Monoclinic MgNi2Cl6 from first principles

MgNi2Cl6 was built from MgMn2Cl6 (C2/m; itself a constructed crystal) by replacing Mn by Ni.

Structure relaxed by r2SCAN+rVV10 in a DFT program. Also run on that structure: the hybrid HSE06. Relaxed separately: rVV10.

Computing times, on virtual CPUs of a shared AMD EPYC server
Method | k-points | One run
r2SCAN+rVV10 | 8×5×8 | 3.5 min on 2 CPUs
rVV10 | 8×5×8 | 2 min on 1 CPU
r2SCAN | 8×5×8 | 3.5 min on 4 CPUs
HSE06 | 5×3×5 | 49 s on 4 CPUs
PBEsol+DMFT (w2dynamics) | 10×6×10 | not given
One run is the wall time to compute the 9-atom cell from scratch, at fixed geometry with those k-points, plus any analysis of its bands, orbitals and charges, which differs between methods. DMFT's k-points and times are for primitive cells, which can have fewer atoms, and one run covers its bands and all the iterations of its loop.

Bulk MgNi2Cl6 was computed with parallel spins. At its relaxed geometry under rVV10, the lower of two antiparallel starts ends within 15 meV per magnetic atom, so the true order is left open.

The crystal is monoclinic (C2/m). Its primitive cell in POSCAR format:
MgNi2Cl6
1.0
0 3.5035 0
-1.9104 0 6.8124
7.651 -1.7518 0.2381
Mg Cl Ni
1 6 2
Direct
0 0 0
0.1672 0.1023 0.3345
0.8328 0.8977 0.6655
0.1717 0.5694 0.3435
0.8283 0.4306 0.6565
0.4939 0.7511 0.9878
0.5061 0.2489 0.0122
0.3321 0.6643 0.6641
0.6679 0.3357 0.3359

Mg has 6 Cl at 2.47 to 2.49 Å; Ni has 6 Cl at 2.38 to 2.41 Å.

Property | r2SCAN+rVV10 | HSE06 | rVV10
Band gap (eV) | 2.40 | 4.26 | 1.24
Formation energy (eV/atom) | −1.488 | n/a | −1.258
Spin moment per atom (μB) | 0.44 | 0.44 | 0.44
Volume per atom (Å³) | 20.47 | n/a | 20.82
Bulk modulus (GPa) | 28 | n/a | 29
Harmonic-mean electron mass (m_e) | n/a | n/a | 2.007
Shear modulus (GPa) | 16 | n/a | 15
Highest TO phonon at Γ (cm⁻¹) | n/a | n/a | 325

In r2SCAN+rVV10 the valence edge is mainly Cl p and Ni d; the conduction edge is mainly Ni d. Dynamical mean-field theory (PBEsol+DMFT in w2dynamics; U = 8.9 eV and J = 0.93 eV on Ni d; a static U of 4 eV on Cl p) describes the paramagnet at 600 K. Such results depend on U and J, and a gap is typically 0.6 eV off. The paramagnet is an insulator, whose states are 63% Ni d just below the gap and 93% just above. It has a gap of about 4.1 eV and unscreened d moments of up to 1.9 μB.

At 0 K, rVV10 finds no imaginary vibration at the zone centre.